Relaxed structures from a DFT study of interstitial H near the interface of amorphous HfO2 on amorphous InGaZnO4

They can include metastable forms and reference structures, such as a clean host or a free molecule. Learned potentials proposed many of the starting structures, and made any amorphous part.

A periodic cell (Ga40HHf80In40O320Zn40, net moment 1 μB), relaxed in HSE06:
521
Lattice="11 11 0 -11 11 0 0 0 26.3517" pbc="T T T"
O 7.884 12.066 0.049
O -4.941 8.416 0.098
O 6.053 8.421 0.107
O -3.104 12.074 0.06
In -9.279 9.326 0.237
In 1.712 9.329 0.248
O 4.363 5.733 0.425
O 4.364 16.728 0.416
O -5.811 11.097 0.481
O 5.176 11.099 0.472
Ga 0.866 4.34 0.723
O -7.564 8.289 0.657
O 3.429 8.291 0.66
Ga 0.864 15.336 0.711
In -1.457 2.151 0.894
O -0.61 5.614 0.884
In -1.433 13.128 0.909
O -0.614 16.605 0.855
Zn -5.768 13.036 1.01
Zn 5.231 13.035 1.003
O 0.196 7.98 1.127
O 0.203 18.972 1.121
O -3.337 9.797 1.515
O 7.667 9.793 1.509
Zn -4.017 7.492 1.572
Zn 6.97 7.491 1.585
O -3.809 5.427 1.681
O -3.811 16.422 1.676
In -6.15 9.573 1.815
In 4.838 9.575 1.81
In -1.297 9.543 1.877
O -10.248 10.296 1.853
O 0.741 10.306 1.861
In -9.115 12.046 1.917
In 1.89 12.045 1.918
In -1.293 20.545 1.861
O 0.773 2.853 1.993
O 1.846 5.379 1.982
O 0.765 13.845 1.985
O 1.844 16.378 1.968
Zn -3.73 11.599 2.083
Zn 7.273 11.601 2.063
Ga -1.996 5.52 2.23
In 3.635 6.615 2.187
O -7.353 13.159 2.209
O 3.648 13.165 2.206
Ga -1.992 16.515 2.201
In 3.637 17.617 2.173
O -2.219 7.46 2.316
O -2.221 18.451 2.298
O -4.397 13.42 2.388
O 6.612 13.427 2.368
Ga 0.656 6.779 2.469
Ga 0.66 17.778 2.467
O -1.758 3.677 2.631
O -1.755 14.674 2.619
O -1.749 11.889 2.679
O 9.256 11.889 2.653
O -5.642 7.753 2.756
O 5.347 7.757 2.771
O -7.783 10.451 2.816
O 3.206 10.453 2.823
Zn 2.962 3.79 2.911
Zn 2.96 14.797 2.903
Zn -4.8 15.227 2.917
Zn 6.2 15.222 2.913
O 1.989 7.839 3.121
O 1.997 18.83 3.121
O -5.135 10.839 3.431
O 5.856 10.849 3.39
O 4.51 4.917 3.469
O 4.511 15.931 3.46
O -0.53 5.939 3.634
Ga -9.347 9.624 3.568
Ga 1.638 9.628 3.583
O -0.537 16.934 3.616
Zn -6.75 11.938 3.706
Zn 4.242 11.938 3.709
In 0.111 3.859 3.789
Zn -2.834 13.466 3.835
Zn 8.161 13.46 3.84
In 0.11 14.86 3.784
O -0.7 9.303 3.936
O -0.708 20.298 3.918
O -9.774 11.611 4.089
O 1.223 11.61 4.108
O -3.318 5.985 4.52
In -1.882 7.609 4.525
O -3.349 16.994 4.529
In -1.9 18.606 4.502
O 2.001 4.017 4.596
In -0.804 11.377 4.609
In 10.194 11.374 4.583
O 2 15.049 4.582
In -5.187 7.169 4.705
In 5.782 7.178 4.732
Ga 6.837 10.38 4.845
Ga -4.167 10.378 4.897
O 3.68 6.849 4.981
O -3.724 8.643 5.006
O 7.268 8.647 4.98
O -4.196 14.28 5.042
O 6.786 14.285 5.033
O 3.716 17.888 4.987
O -0.785 2.64 5.182
O 8.175 11.669 5.23
O -0.783 13.653 5.19
O -2.818 11.664 5.261
O 2.063 9.446 5.446
O -8.915 9.459 5.429
O -7.234 12.694 5.406
O 3.744 12.707 5.396
In 3.647 15.876 5.537
In 3.636 4.846 5.562
Ga -3.723 4.822 5.892
Ga -3.734 15.829 5.899
In -8.973 11.631 6.077
In 2.024 11.637 6.099
Zn -5.543 13.176 6.057
Zn 5.431 13.18 6.063
Ga 3.003 8.038 6.155
Ga -7.963 8.073 6.163
O -5.336 5.639 6.304
O 5.98 11.095 6.33
O -5.36 16.62 6.319
O -4.991 11.096 6.408
O -1.074 18.518 6.437
O -1.078 7.52 6.469
O -0.038 10.764 6.523
O -0.034 21.75 6.484
Zn 0.389 19.809 6.733
O -6.249 8.539 6.806
O 4.741 8.501 6.753
Zn 0.389 8.817 6.767
Ga -0.36 3.054 6.927
Ga -0.351 14.073 6.933
Ga -3.231 12.012 7.097
Ga 7.725 11.978 7.078
O 0.082 4.766 7.404
O -2.661 4.904 7.402
O 1.812 7.444 7.403
O 0.086 15.788 7.417
O -2.656 15.92 7.398
O 1.826 18.477 7.393
Ga 4.88 10.172 7.488
O 1.003 1.925 7.597
O 3.294 4.497 7.592
Ga -1.224 6.096 7.573
Ga -6.127 10.2 7.553
O 1.002 12.948 7.616
O 3.313 15.545 7.558
Ga -1.224 17.118 7.568
Zn -5.395 7.009 7.703
Zn 5.567 6.989 7.724
O -7.868 10.777 7.733
O 3.148 10.769 7.728
O -4.503 13.294 7.711
O 6.463 13.252 7.712
O -1.808 2.176 7.751
O -1.784 13.194 7.776
Zn 1.757 16.647 8.046
Zn 1.743 5.62 8.086
O -2.543 10.648 8.129
O 8.448 10.601 8.066
In 10.381 11.398 8.411
In -0.589 11.419 8.469
O -3.773 7.328 8.686
O 7.188 7.302 8.705
In -3.187 3.456 8.92
O 0.621 9.572 8.873
In -3.158 14.502 8.939
O 0.599 20.582 8.852
Zn 2.049 2.292 9.133
O 5.746 10.436 9.061
O -5.309 10.509 9.174
Zn 1.978 13.349 9.194
Ga 4.236 15.573 9.227
Ga 4.204 4.568 9.27
O -6.433 6.48 9.251
O 4.517 6.473 9.268
O -0.71 6.641 9.32
In -3.379 9.219 9.295
In 7.558 9.213 9.272
Ga -8.637 10.038 9.264
Ga 2.387 10.08 9.28
O -0.736 17.713 9.303
Zn -5.434 12.513 9.393
Zn 5.487 12.423 9.455
O -7.04 13.69 9.601
O 3.892 13.735 9.586
Ga -0.059 8.3 10.046
O -7.355 8.943 9.991
O -4.897 15.491 10.016
O 6.113 15.489 9.987
O 2.416 5.419 10.1
O 3.611 8.964 10.055
O 2.46 16.463 10.064
Ga -0.091 19.358 10.064
O -8.791 11.485 10.343
O 2.111 11.563 10.305
O -3.752 12.983 10.299
O 7.177 12.965 10.286
O -0.9 0.908 10.382
In -4.637 6.6 10.525
Ga 3.165 7.17 10.543
O -0.855 11.959 10.45
Ga 3.198 18.181 10.515
O -1.981 3.946 10.612
In 6.32 6.62 10.555
O -1.672 8.986 10.59
O -1.894 14.996 10.566
O -1.726 20.021 10.602
Ga -1.363 5.67 10.765
Ga -1.363 16.748 10.759
O 1.355 2.806 10.904
O 1.229 13.94 10.943
Ga -6.032 9.825 11.035
O 1.401 7.871 11.094
O -4.476 8.785 11.07
O 6.485 8.792 11.091
Ga 4.931 9.871 11.125
O 1.421 18.937 11.054
O 5.012 11.707 11.307
In 8.337 11.68 11.364
O -5.94 11.755 11.429
Zn -10.371 11.564 11.543
In -2.59 11.738 11.487
Ga 1.688 4.46 11.613
O -2.81 6.418 11.592
Zn 0.66 11.464 11.631
In -7.71 12.936 11.591
In 3.369 12.885 11.588
Ga 1.802 15.571 11.598
O -2.827 17.436 11.588
Zn -4.287 14.351 11.721
Zn 6.793 14.357 11.696
O 0.087 16.359 11.837
O -0.005 5.216 11.915
O -6.43 6.767 11.871
O 4.538 6.763 11.881
H -5.253 11.998 12.091
O 3.449 3.973 12.179
In -0.669 14.277 12.16
O 3.493 14.952 12.161
In -1.127 3.236 12.481
In -2.368 8.391 12.528
In -2.437 19.444 12.533
O 0.28 9.885 12.636
O 0.267 20.927 12.559
O -6.656 9.517 12.758
O 4.287 9.466 12.822
Ga 4.447 5.267 12.914
O -3.834 12.785 12.91
O 7.931 13.164 12.898
Ga 4.498 16.253 12.887
Ga 1.037 19.297 12.94
Ga 1.051 8.265 12.984
O -2.746 10.421 13.031
O 8.075 10.505 13.002
O -0.233 1.532 13.162
O 2.503 11.995 13.244
O -0.392 12.522 13.171
O -4.845 15.538 13.151
O 6.195 15.524 13.15
O -8.347 12.044 13.332
O -0.607 7.435 13.393
O 2.011 17.648 13.407
O -0.628 18.481 13.356
O 2.017 6.653 13.472
Zn -5.462 8.265 13.485
Zn 5.541 8.275 13.533
O 1.109 14.859 13.536
O 1.115 3.868 13.604
Zn -3.237 5.784 13.741
Zn -3.2 16.74 13.651
O -3.765 7.613 13.808
O 7.231 7.586 13.812
O -1.563 15.515 13.838
Zn 10.231 10.702 13.935
O -1.622 4.589 14.004
Zn -0.85 10.647 13.969
Zn -7.737 10.309 14.12
Zn 3.224 10.325 14.13
Hf 0.184 16.705 14.088
Hf 0.226 5.688 14.159
Hf 1.384 2.08 14.488
Hf 1.339 13.074 14.476
Hf 7.386 11.961 14.619
O 4.255 5.509 14.748
O 1.853 8.825 14.749
Hf -3.704 11.918 14.734
O 4.257 16.502 14.713
O 1.855 19.829 14.684
O 5.605 13.247 15.064
O -5.438 13.243 15.205
Hf 2.964 18.115 15.243
Hf 2.987 7.126 15.298
O -6.305 8.185 15.297
O 4.712 8.201 15.353
O 8.915 10.868 15.378
Hf -5.331 15.223 15.416
Hf 5.666 15.224 15.402
O -2.132 10.822 15.472
O -10.393 11.289 15.493
O 0.593 11.281 15.489
O -3.623 16.131 15.58
O -3.663 5.185 15.691
O 6.051 10.823 15.725
O -2.628 13.331 15.696
O 8.379 13.34 15.726
O 1.637 5.649 15.848
O -5.039 10.783 15.757
O 2.795 13.578 15.817
O 1.615 16.648 15.787
O 0.03 2.766 15.94
O -0.811 5.983 15.932
O -8.196 13.573 15.888
O 0.021 13.76 15.92
O -0.834 16.977 15.857
O -7.754 10.714 16.035
O 3.285 10.756 16.027
Hf -1.829 15.229 16.138
Hf -1.823 4.239 16.21
Hf 4.497 12.246 16.523
Hf -1.052 1.124 16.57
Hf -1.064 12.114 16.568
Hf -6.563 12.22 16.59
Hf -9.689 9.731 16.703
Hf 1.296 9.728 16.712
Hf -5.192 8.976 16.791
Hf 5.847 9.025 16.8
O -3.505 8.01 16.947
O 7.509 8.01 16.943
O -0.208 8.248 17.132
O 2.377 18.848 17.108
O -0.218 19.238 17.104
O 2.389 7.852 17.152
O 5.363 15.261 17.328
O -5.568 15.339 17.361
Hf 0.561 17.387 17.402
Hf 1.733 3.339 17.509
Hf 0.579 6.399 17.459
Hf 1.736 14.336 17.47
O -0.133 15.328 17.626
O -0.134 4.32 17.669
O -0.524 10.593 17.822
O 10.474 10.587 17.804
O -5.933 7.384 17.915
O 5.092 7.41 17.935
O -2.691 15.616 17.914
O -2.704 4.592 17.974
O 5.83 12.46 18.033
Hf -1.971 8.745 18.14
O -5.174 12.467 18.057
Hf -1.962 19.737 18.136
Hf -4.244 6.085 18.157
O 3.451 13.273 18.236
Hf -4.265 17.101 18.187
O -1.681 1.951 18.305
O 2.245 10.264 18.342
O -1.696 12.955 18.292
O -7.543 13.288 18.284
O -8.762 10.265 18.351
O -5.93 9.918 18.502
O 5.081 9.924 18.513
O 7.938 10.379 18.536
O 2.08 16.142 18.522
O 2.088 5.14 18.564
O -3.058 10.385 18.56
O 1.017 1.976 18.696
O 1.012 12.989 18.67
Hf -7.476 8.494 19.022
Hf 3.528 8.501 19.023
Hf 5.2 14.197 19.147
O -2.88 7.168 19.207
Hf -5.783 14.218 19.164
O -2.877 18.188 19.222
Hf -1.183 3.738 19.318
O -0.422 6.13 19.328
Hf -1.193 14.752 19.271
O -0.422 17.145 19.295
Hf -1.335 11.396 19.647
Hf 9.68 11.379 19.647
O -5.163 5.268 19.694
O 1.653 7.768 19.695
Hf -4.701 11.248 19.748
Hf 6.304 11.246 19.739
Hf -8.455 11.831 19.711
Hf 2.539 11.837 19.682
O -5.169 16.298 19.732
O 1.66 18.775 19.69
O -1.031 8.977 19.965
O -1.017 20.011 19.955
O -4.174 13.51 20.183
O 6.821 13.485 20.167
Hf 1.363 16.766 20.345
Hf 1.365 5.764 20.382
O -6.452 12.264 20.382
O 4.537 12.268 20.358
O -2.368 4.747 20.55
O -2.386 15.756 20.5
O -8.008 9.916 20.616
O 2.983 9.921 20.61
O -10.466 11.166 20.625
O 0.518 11.166 20.609
O 0.405 4.029 20.732
O -6.745 7.588 20.656
O 4.245 7.596 20.667
O -1.302 13.186 20.738
O 0.39 15.043 20.707
O -1.292 2.163 20.757
O -6.833 14.824 20.799
O 4.161 14.821 20.786
Hf -1.753 6.66 20.923
O 8.1 11.15 20.902
O -2.906 11.167 20.918
Hf -1.751 17.647 20.911
Hf 0.784 9.12 21.04
Hf 0.787 20.118 21.044
O -5.019 9.913 21.435
O 5.983 9.916 21.437
O -8.728 13 21.398
O 2.256 13.002 21.378
Hf 4.659 5.719 21.606
Hf 4.659 16.712 21.587
Hf -3.509 3.542 21.738
O 0.15 7.025 21.748
O 0.149 18.023 21.73
Hf -3.47 14.557 21.752
Hf 0.379 2.228 21.877
O -3.089 7.822 21.86
Hf 0.367 13.245 21.867
O -3.064 18.816 21.872
O 2.533 5.926 21.989
O 2.531 16.917 21.959
O -4.5 5.216 22.281
Hf -6.816 9.221 22.256
Hf 4.179 9.222 22.25
Hf -6.873 13.33 22.328
Hf 4.107 13.325 22.316
O -4.499 16.211 22.293
Hf -3.101 9.77 22.385
Hf 7.899 9.77 22.386
O 2.071 8.686 22.599
O -0.932 9.553 22.567
O 2.079 19.673 22.598
O -0.924 20.556 22.567
O -6.963 11.222 22.847
O 4.027 11.224 22.837
O -2.066 16.59 22.832
O -2.056 5.643 22.863
O -4.836 13.434 22.89
O 6.139 13.421 22.881
O -5.918 7.388 23.086
O 5.085 7.386 23.087
O -2.316 2.906 23.242
O 4.142 4.285 23.215
O -2.274 13.875 23.239
O 4.137 15.284 23.202
O 0.589 11.822 23.447
Hf 1.534 17.946 23.43
O 0.605 0.815 23.457
O 0.382 3.384 23.528
Hf 1.526 6.964 23.452
O 0.402 14.396 23.519
Hf -3.757 6.73 23.561
Hf -3.756 17.724 23.56
O -2.494 11.109 24.014
O 8.506 11.111 24.004
O -3.752 8.769 24.105
O 7.241 8.768 24.105
Hf -1.319 4.418 24.34
O -7.747 13.111 24.299
O 3.248 13.11 24.291
Hf -1.314 15.418 24.338
Hf -0.606 10.413 24.371
Hf 10.393 10.416 24.371
O -7.034 9.27 24.499
O 3.966 9.269 24.493
O 0.088 6.022 24.59
O -4.883 11.321 24.587
O 6.114 11.314 24.578
Hf -3.673 12.99 24.57
Hf 7.3 12.998 24.576
O 0.092 17.023 24.572
O 2.952 6.349 24.693
O 2.957 17.342 24.681
O -5.112 5.849 24.882
O 0.616 8.632 24.894
Hf -6.878 11.241 24.873
Hf 4.118 11.238 24.867
O -5.109 16.86 24.892
O 0.618 19.635 24.89
Hf 1.193 2.062 25.006
Hf 1.193 13.06 24.995
Hf 3.982 4.364 25.178
Hf 3.986 15.36 25.166
O -2.492 17.367 25.222
O -2.511 6.36 25.256
Hf -6.421 7.428 25.31
Hf 4.578 7.431 25.315
O -2.776 3.612 25.587
O -2.791 14.629 25.556
O 5.549 14.083 25.735
Hf -3.718 10.032 25.784
Hf 7.279 10.028 25.779
O -5.459 14.094 25.755
Hf -0.834 18.279 25.848
O -0.21 0.805 25.917
O -0.273 3.34 25.936
Hf -0.845 7.275 25.862
O -1.698 9.245 25.885
O -0.202 11.793 25.916
O -0.278 14.325 25.929
O -1.697 20.245 25.88
O 2.24 3.699 25.996
O 2.241 14.698 25.988
O -8.624 11.382 26.118
O 2.375 11.38 26.116
Zn -4.159 4.822 26.237
Zn -4.185 15.801 26.242
